Relaxed structures from a DFT study of the asymmetric 45.0° grain boundary (4 -4 1)/(-1 -14 10) (Σ99) in L12 Al3Sc

They can include metastable forms and reference structures, such as a clean host or a free molecule. Learned potentials proposed many of the starting structures, and made any amorphous part.

A form of the boundary (417 Al and 139 Sc atoms), relaxed in r2SCAN:
556
Lattice="16.8495 0 -0.0088 -2.9734 17.0811 -0.0098 2.4601 -5.285 33.8907" pbc="T T T"
Sc 8.425 0 0
Al 6.938 8.541 0
Sc 6.435 11.397 0.037
Al 5.941 14.243 0.015
Al 14.385 2.5 0.328
Al 13.878 5.352 0.332
Al 13.379 8.193 0.363
Al 12.88 11.045 0.37
Al 12.383 13.907 0.394
Al 11.901 16.733 0.354
Al 3.971 2.139 0.704
Sc 3.474 4.98 0.662
Al 2.984 7.847 0.705
Al 1.985 13.544 0.729
Sc 1.472 16.38 0.719
Sc 2.471 10.703 0.754
Al 10.401 1.82 1.041
Al 9.426 7.502 1.042
Al 9.92 4.659 1.052
Al 8.913 10.37 1.081
Al 8.413 13.215 1.11
Al 7.923 16.044 1.072
Al 0.014 1.453 1.419
Sc -0.484 4.302 1.367
Al -0.998 7.159 1.419
Sc -1.475 10.006 1.425
Al -1.988 12.859 1.478
Sc -2.47 15.702 1.478
Al 5.45 6.805 1.74
Al 6.427 1.116 1.784
Al 5.957 3.951 1.76
Al 4.947 9.67 1.805
Al 4.46 12.512 1.811
Al 3.954 15.358 1.794
Al 12.893 0.778 2.115
Sc 12.402 3.627 2.109
Al 11.914 6.478 2.117
Sc 11.386 9.327 2.141
Al 10.885 12.185 2.185
Sc 10.404 15.016 2.179
Al 1.492 6.124 2.447
Al 2.5 0.408 2.545
Al 2 3.247 2.465
Al 1.005 8.967 2.503
Al 0.483 11.816 2.548
Al -0.008 14.653 2.531
Al 8.897 0.085 2.829
Al 7.95 5.768 2.791
Sc 7.43 8.631 2.814
Sc 8.427 2.924 2.866
Al 6.92 11.491 2.905
Sc 6.415 14.334 2.9
Al 15.386 -0.276 3.25
Al 14.88 2.593 3.163
Al 14.387 5.461 3.162
Al 13.886 8.308 3.238
Al 13.365 11.158 3.16
Al 12.873 13.996 3.295
Al 3.974 5.073 3.482
Sc 2.498 13.612 3.547
Sc 4.476 2.233 3.599
Sc 3.471 7.924 3.551
Al 2.943 10.764 3.646
Al 1.966 16.455 3.637
Al 10.888 1.905 3.838
Al 10.452 4.722 3.907
Al 9.929 7.592 3.885
Al 9.37 10.471 3.9
Al 8.401 16.131 3.902
Al 8.887 13.29 4.015
Al 0.014 4.404 4.162
Sc 0.527 1.548 4.308
Sc -0.469 7.28 4.282
Al -0.907 10.077 4.286
Sc -1.515 12.93 4.386
Al -1.975 15.782 4.404
Al 5.967 6.89 4.521
Al 6.482 4.042 4.623
Al 6.869 1.155 4.677
Al 5.426 9.74 4.652
Al 4.953 12.638 4.711
Al 4.369 15.488 4.707
Sc 13.385 0.86 4.919
Al 12.904 3.768 4.985
Sc 12.397 6.568 5.014
Al 11.851 9.377 4.963
Sc 11.375 12.218 5.072
Al 10.852 15.089 5.08
Al 1.983 6.192 5.22
Al 2.53 3.312 5.33
Al 0.453 14.696 5.314
Al 1 11.87 5.433
Al 3.127 0.456 5.516
Sc 9.341 0.177 5.597
Sc 8.508 5.841 5.564
Al 7.894 8.661 5.621
Al 1.557 9 5.576
Al 8.874 3.031 5.829
Al 13.898 10.985 5.758
Sc 7.301 11.542 5.813
Al 15.312 2.731 5.943
Al 14.923 5.567 5.908
Al 6.962 14.446 5.865
Al 13.242 14.2 6.139
Al 15.871 -0.118 6.174
Sc 4.476 5.188 6.238
Al 14.334 8.28 6.224
Al 2.933 13.783 6.351
Al 11.323 2.062 6.484
Al 5.103 2.286 6.541
Al 4.028 8.042 6.508
Sc 3.517 10.976 6.521
Al 11.804 -0.707 6.674
Al 9.737 10.338 6.671
Al 10.355 7.739 6.778
Sc 0.472 4.431 6.892
Al 10.968 4.81 6.923
Al 9.424 13.236 6.853
Al 1.076 1.605 7.173
Al 6.49 7.042 7.229
Sc -0.579 10.131 7.163
Al 6.802 -0.115 7.269
Al -0.071 7.321 7.403
Sc -1.453 15.776 7.366
Al 1.467 15.755 7.382
Al 14.834 12.588 7.554
Al 13.702 1.228 7.704
Al 7.058 4.485 7.655
Sc 12.398 9.851 7.705
Al 5.424 13.15 7.713
Sc 13.611 4.214 7.93
Al 2.305 6.296 7.882
Sc 11.17 15.469 7.984
Al 7.488 9.52 8.133
Al 9.259 1.327 8.193
Al 3.029 3.587 8.174
Al 12.405 7.033 8.348
Sc 0.732 12.992 8.29
Al 9.206 6.05 8.45
Al 8.18 14.724 8.525
Al 3.9 0.905 8.629
Al 15.879 2.751 8.601
Sc 2.502 9.155 8.743
Al 12.476 12.796 8.837
Al 11.533 2.603 8.945
Al 10.322 11.255 8.945
Al 3.245 14.349 8.915
Al 5.089 10.661 9.02
Al 16.205 0.174 9.114
Sc 6.534 2.207 9.216
Sc 4.705 5.804 9.197
Al 14.561 8.75 9.156
Sc 8.66 -1.315 9.336
Al -0.413 5.329 9.434
Sc 7.639 12.107 9.585
Al 9.054 3.602 9.657
Al 7.162 7.253 9.685
Al -1.694 14.053 9.697
Al 11.271 0.046 9.788
Al 1.596 1.807 9.828
Sc 9.772 8.558 9.828
Al 0.281 10.486 9.84
Al 0.669 15.435 9.933
Al 2.737 11.775 10.121
Al 10.167 13.631 10.111
Sc 11.503 5.028 10.226
Al 6.176 -0.328 10.423
Al 2.331 6.891 10.368
Sc 13.723 1.483 10.453
Al 4.238 3.265 10.493
Al 14.084 6.345 10.463
Al 12.169 9.935 10.451
Al 4.688 8.289 10.584
Sc 14.575 11.417 10.64
Al 5.189 13.165 10.644
Sc 12.649 14.982 10.746
Al 6.694 4.633 10.805
Al 1.246 -0.653 11.043
Al 8.666 1.077 10.959
Sc -0.262 7.844 11.012
Al 7.174 9.635 11
Al 16.131 2.867 11.094
Al 7.636 14.574 11.207
Sc 1.731 4.301 11.326
Al 9.122 6.076 11.283
Al 0.234 12.833 11.276
Al 9.611 11.001 11.509
Al 13.124 -1.081 11.625
Sc 3.729 0.704 11.617
Al 11.145 2.49 11.561
Al 2.186 9.318 11.589
Al 11.63 7.453 11.694
Sc 2.711 14.231 11.757
Al 13.607 3.932 11.929
Al 12.117 12.411 11.879
Al 4.195 5.691 11.957
Al 6.195 2.082 12.091
Al 14.136 8.87 12.106
Sc 4.687 10.707 12.06
Al 8.158 -1.441 12.24
Al 15.617 0.32 12.22
Al 16.075 5.32 12.385
Sc 6.653 7.102 12.394
Al 14.616 13.818 12.415
Al 7.167 12.08 12.498
Sc 8.649 3.514 12.569
Al -0.293 10.31 12.586
Al 1.243 1.753 12.711
Sc 10.656 -0.062 12.759
Al 9.157 8.503 12.781
Al 3.206 -1.824 12.869
Al 11.125 4.927 13.046
Al 1.67 6.714 12.965
Sc 9.646 13.485 13.006
Al 2.207 11.721 13.097
Al 3.666 3.149 13.186
Al 13.118 1.364 13.273
Sc 11.641 9.901 13.252
Al 5.692 -0.426 13.357
Al 4.174 8.157 13.391
Sc 13.609 6.348 13.462
Al 12.131 14.872 13.508
Al 4.691 13.121 13.577
Al 6.174 4.547 13.653
Al 14.118 11.318 13.669
Al 8.163 0.975 13.849
Sc 15.58 2.774 13.779
Al 16.073 7.777 13.921
Al 6.679 9.562 13.855
Sc 17.588 -0.802 13.969
Al 8.649 5.97 14.121
Al 7.166 14.513 14.071
Al 1.213 4.191 14.225
Sc -0.255 12.74 14.188
Al 10.631 2.384 14.349
Al 9.153 10.951 14.325
Sc 1.701 9.189 14.441
Al 3.201 0.611 14.463
Al 11.129 7.381 14.546
Al 12.622 -1.162 14.555
Sc 3.69 5.602 14.743
Al 2.217 14.143 14.661
Al 13.108 3.814 14.799
Al 11.639 12.353 14.775
Sc 5.671 2.018 14.937
Al 4.189 10.596 14.911
Al 13.618 8.797 15.009
Sc 7.664 -1.536 15.148
Al 15.104 0.237 15.054
Al 6.17 7.022 15.193
Al 15.593 5.231 15.27
Al 14.116 13.759 15.276
Al 8.154 3.425 15.41
Sc 6.673 11.994 15.384
Al 0.731 1.65 15.539
Al -0.772 10.214 15.487
Al 10.144 -0.138 15.635
Sc 8.654 8.426 15.645
Al 2.712 -1.909 15.753
Al 1.212 6.641 15.773
Sc 10.638 4.846 15.88
Al 9.151 13.393 15.869
Al 3.194 3.061 16.025
Al 1.714 11.627 15.972
Sc 12.623 1.27 16.13
Al 11.138 9.832 16.095
Al 5.185 -0.506 16.234
Al 3.693 8.062 16.239
Sc 14.601 -2.288 16.344
Al 13.12 6.259 16.321
Al 5.68 4.471 16.485
Al 4.192 13.028 16.458
Al 15.102 2.683 16.605
Sc 13.612 11.239 16.571
Al 7.666 0.899 16.707
Al 6.176 9.47 16.701
Al 17.082 -0.88 16.837
Sc 15.592 7.678 16.799
Al 8.159 5.887 16.944
Al 6.673 14.427 16.934
Sc 0.727 4.096 17.09
Al -0.764 12.653 17.051
Al 10.143 2.304 17.187
Al 8.652 10.875 17.182
Sc 2.707 0.535 17.318
Al 1.216 9.091 17.283
Al 12.126 -1.254 17.43
Al 10.638 7.303 17.403
Sc 1.717 14.061 17.544
Al 12.626 3.712 17.65
Al 3.199 5.514 17.568
Al 11.133 12.28 17.654
Al 5.181 1.942 17.793
Sc 3.695 10.504 17.759
Al 14.605 0.146 17.916
Al 13.125 8.713 17.863
Al 7.167 -1.62 18.019
Sc 5.681 6.928 18.009
Al 15.107 5.133 18.115
Al 13.607 13.682 18.135
Sc 7.665 3.347 18.243
Al 15.588 10.124 18.35
Al 6.175 11.912 18.254
Al 17.09 1.56 18.401
Sc 9.645 -0.22 18.504
Al 8.164 8.348 18.479
Al 2.202 -1.985 18.612
Al 0.725 6.542 18.618
Al 10.148 4.751 18.695
Sc 8.655 13.31 18.741
Al 1.214 11.536 18.835
Al 2.7 2.977 18.88
Al 12.13 1.178 18.978
Sc 10.647 9.756 18.951
Al 4.679 -0.58 19.114
Sc 12.628 6.172 19.145
Al 3.211 7.959 19.089
Al 14.102 -2.369 19.228
Al 5.189 4.392 19.343
Al 3.696 12.936 19.333
Sc 14.617 2.585 19.448
Al 13.117 11.162 19.425
Al 5.688 9.39 19.539
Al 7.166 0.823 19.563
Sc 16.573 -0.967 19.7
Al 15.106 7.583 19.663
Al 9.153 -2.739 19.818
Al 7.669 5.803 19.768
Sc -1.269 12.576 19.92
Al 9.639 2.212 20.033
Al 0.246 3.997 19.968
Al 8.156 10.798 20.04
Sc 0.738 9 20.109
Al 2.201 0.456 20.22
Al 10.145 7.227 20.235
Al 11.628 -1.347 20.311
Al 4.188 -3.099 20.38
Sc 2.71 5.426 20.426
Al 12.144 3.617 20.497
Al 10.626 12.2 20.532
Sc 4.677 1.873 20.636
Al 3.201 10.41 20.615
Al 12.653 8.624 20.703
Al 14.112 0.052 20.792
Al 5.193 6.846 20.842
Sc 6.672 -1.712 20.883
Al 14.648 5.06 20.923
Al 13.112 13.597 21.02
Al 7.162 3.271 21.108
Sc 5.663 11.835 21.129
Al 15.075 10.02 21.177
Al 16.612 1.464 21.303
Sc 7.669 8.26 21.32
Al 9.152 -0.307 21.391
Al 1.703 -2.044 21.474
Sc 9.665 4.672 21.494
Al 0.244 6.454 21.503
Al 8.161 13.215 21.648
Al 0.701 11.454 21.669
Sc 11.632 1.067 21.828
Al 2.183 2.904 21.783
Al 10.123 9.692 21.798
Al 12.123 6.083 21.931
Al 4.202 -0.637 22.009
Al 2.712 7.841 21.959
Sc 13.608 -2.457 22.132
Al 4.689 4.321 22.194
Al 14.133 2.456 22.299
Al 5.174 9.284 22.327
Sc 12.589 11.07 22.271
Al 3.194 12.855 22.263
Al 6.707 0.772 22.379
Al 16.085 -1.059 22.612
Al 7.197 5.697 22.605
Sc 14.588 7.472 22.562
Al 8.682 -2.801 22.681
Al 0.188 8.907 22.794
Al 15.073 12.427 22.845
Al 9.144 2.138 22.889
Sc 16.581 3.93 22.876
Al 7.653 10.696 22.929
Sc 3.669 -3.209 23.143
Al 9.625 7.14 23.083
Al 11.13 -1.392 23.245
Sc 1.744 0.357 23.249
Al 11.631 3.485 23.304
Al 4.15 1.839 23.438
Al 2.235 5.429 23.426
Al 12.08 8.509 23.396
Sc 2.596 10.291 23.436
Al 13.987 4.883 23.521
Al 10.142 12.102 23.465
Sc 4.815 6.746 23.663
Al 6.152 -1.857 23.777
Al 13.582 -0.001 23.768
Al 15.649 -3.662 23.956
Al 16.038 1.287 24.049
Sc 6.547 3.215 24.061
Al 14.723 9.966 24.06
Al 5.048 11.728 24.1
Al 18.012 -2.279 24.192
Al 9.156 4.521 24.203
Al 7.265 8.171 24.232
Sc 8.68 -0.333 24.303
Al 16.731 6.445 24.455
Sc 7.659 13.089 24.553
Al 1.758 3.024 24.733
Sc 11.614 5.969 24.691
Sc 9.785 9.566 24.673
Al 0.113 11.6 24.775
Al 5.997 0.518 24.944
Al 11.23 1.112 24.869
Al 4.785 9.171 24.944
Al 13.074 -2.575 24.974
Al 3.843 -1.022 25.051
Sc 13.816 2.619 25.145
Al 0.44 9.023 25.287
Al 12.419 10.869 25.259
Al 8.138 -2.951 25.363
Al 7.113 5.723 25.439
Al 3.913 4.74 25.54
Sc 15.587 -1.218 25.598
Al 13.29 8.186 25.714
Al 7.059 10.447 25.696
Al 8.83 2.254 25.756
Sc 5.149 -3.696 25.904
Al 14.013 5.478 26.006
Sc 2.708 7.56 25.959
Al 10.895 -1.376 26.175
Sc 3.921 1.923 26.183
Al 9.261 7.288 26.234
Al 2.616 10.546 26.184
Al 1.485 -0.815 26.334
Al 14.852 -3.981 26.507
Sc 17.772 -4.003 26.522
Al 16.39 4.453 26.485
Al 9.517 11.889 26.619
Sc 16.897 1.642 26.726
Al 9.829 4.731 26.659
Al 15.243 10.169 26.716
Al 6.894 -1.462 27.035
Al 5.351 6.964 26.965
Sc 15.847 7.342 26.996
Al 5.964 4.034 27.111
Al 6.581 1.436 27.218
Al 4.515 12.48 27.214
Al 11.215 9.488 27.348
Sc 12.802 0.798 27.367
Al 12.29 3.732 27.38
Al 4.995 9.711 27.405
Al 13.385 -2.01 27.537
Al 3.076 -2.426 27.749
Al 1.985 3.494 27.664
Sc 11.843 6.585 27.65
Al 0.448 11.892 27.714
Al 1.007 9.042 27.946
Al 9.356 -2.673 28.023
Al 1.395 6.207 27.98
Sc 9.017 0.232 28.075
Al 2.421 0.789 28.131
Al 7.445 8.743 28.059
Al 14.762 2.773 28.312
Al 8.424 3.113 28.267
Sc 7.811 5.933 28.324
Sc 6.978 11.596 28.292
Al 13.192 11.318 28.372
Al 15.318 -0.097 28.455
Al 15.865 -2.922 28.575
Al 13.789 8.462 28.558
Al 14.335 5.582 28.668
Al 5.466 -3.316 28.808
Sc 4.944 -0.444 28.817
Al 4.468 2.396 28.925
Sc 3.921 5.206 28.874
Al 3.415 8.005 28.904
Sc 2.934 10.913 28.97
Al 11.95 -3.715 29.182
Al 11.366 -0.864 29.178
Al 10.892 2.034 29.237
Al 9.45 10.619 29.211
Al 9.837 7.732 29.265
Al 10.352 4.883 29.367
Al 18.294 -4.009 29.485
Sc 17.834 -1.156 29.503
Al 17.225 1.697 29.603
Sc 16.788 4.494 29.606
Sc 15.791 10.226 29.58
Al 16.305 7.369 29.726
Al 7.432 -1.517 29.873
Al 7.918 -4.358 29.987
Al 6.948 1.303 29.989
Al 6.389 4.182 30.004
Al 5.867 7.052 29.981
Al 5.431 9.868 30.051
Al 13.375 1.01 30.242
Al 14.353 -4.681 30.251
Sc 13.82 -1.838 30.342
Sc 12.847 3.85 30.337
Sc 11.843 9.54 30.289
Al 12.344 6.701 30.406
Al 3.445 -2.223 30.594
Al 0.933 12.05 30.639
Al 2.953 0.616 30.729
Al 2.433 3.466 30.651
Al 1.932 6.313 30.726
Al 1.439 9.181 30.726
Sc 9.904 -2.56 30.988
Al 9.399 0.282 30.984
Sc 7.892 8.85 31.022
Sc 8.889 3.143 31.074
Al 8.369 6.006 31.097
Al 7.422 11.688 31.059
Al 15.835 -0.042 31.341
Al 13.819 11.366 31.343
Al 16.326 -2.879 31.357
Al 15.313 2.806 31.385
Al 14.826 5.65 31.442
Al 14.319 8.527 31.424
Sc 5.915 -3.242 31.709
Al 5.434 -0.411 31.704
Sc 4.932 2.447 31.747
Al 4.405 5.296 31.771
Sc 3.917 8.147 31.78
Al 3.425 10.996 31.773
Al 12.365 -3.585 32.094
Al 11.858 -0.739 32.077
Al 11.371 2.103 32.083
Al 10.869 4.969 32.148
Al 10.361 7.823 32.129
Al 9.891 10.657 32.104
Sc 18.789 -3.928 32.41
Al 18.307 -1.086 32.41
Sc 17.793 1.768 32.464
Al 17.317 4.614 32.469
Sc 16.802 7.472 32.521
Al 16.305 10.32 32.47
Al 8.395 -4.27 32.817
Al 7.905 -1.442 32.779
Al 7.406 1.403 32.808
Al 6.892 4.271 32.847
Al 6.399 7.114 32.836
Al 5.918 9.953 32.847
Sc 13.848 1.07 33.135
Sc 14.846 -4.607 33.169
Al 14.333 -1.771 33.16
Al 13.335 3.927 33.184
Sc 12.844 6.794 33.227
Al 12.348 9.634 33.184
Al 4.417 -4.959 33.534
Al 3.936 -2.134 33.494
Al 3.439 0.729 33.519
Al 2.94 3.581 33.526
Al 2.44 6.422 33.556
Al 1.934 9.273 33.56
Al 10.377 -2.469 33.873
Sc 9.883 0.376 33.851
